Relaxed crystal structures

CsB2F7 (C2), relaxed in PBE:
{"group": "C2", "cell": {"a": 7.426, "b": 7.471, "c": 6.87, "beta": 93.93}, "sites": [["Cs", "2b", 0, 0.622, 0.5], ["B", "4c", 0.0264, 0.1019, 0.212], ["F", "2a", 0, 0.1806, 0], ["F", "4c", 0.1058, 0.2431, 0.3157], ["F", "4c", 0.139, 0.9556, 0.2038], ["F", "4c", 0.8566, 1.0591, 0.2653]]}

CsB2F7 (P21212), relaxed in PBE:
{"group": "P2_12_12", "cell": {"a": 8.113, "b": 8.751, "c": 5.205}, "sites": [["Cs", "2a", 0, 0, 0.0199], ["B", "4c", 0.1265, 0.6204, 0.5637], ["F", "2b", 0, 0.5, 0.6778], ["F", "4c", 0.1676, 0.7039, 0.7794], ["F", "4c", 0.0431, 0.7011, 0.3799], ["F", "4c", 0.2565, 0.5348, 0.4708]]}

CsB2F7 (Fdd2), relaxed in PBE:
{"group": "Fdd2", "cell": {"a": 10.586, "b": 8.306, "c": 19.97}, "sites": [["Cs", "8a", 0, 0, 0.5375], ["B", "16b", 0.1273, 0.0623, -0.0494], ["F", "8a", 0, 0, -0.0176], ["F", "16b", 0.2151, 0.0239, -0.0013], ["F", "16b", 0.1444, 0.9827, 0.891], ["F", "16b", 0.1075, 0.226, 0.9421]]}

CsB2F7 (Pba2), relaxed in PBE:
{"group": "Pba2", "cell": {"a": 8.05, "b": 8.662, "c": 5.247}, "sites": [["Cs", "2a", 0, 0, 0], ["B", "4c", 0.1273, 0.6186, 0.5529], ["F", "2b", 0, 0.5, 0.6742], ["F", "4c", 0.1755, 0.7041, 0.7629], ["F", "4c", 0.0408, 0.7004, 0.3733], ["F", "4c", 0.2546, 0.5295, 0.4564]]}
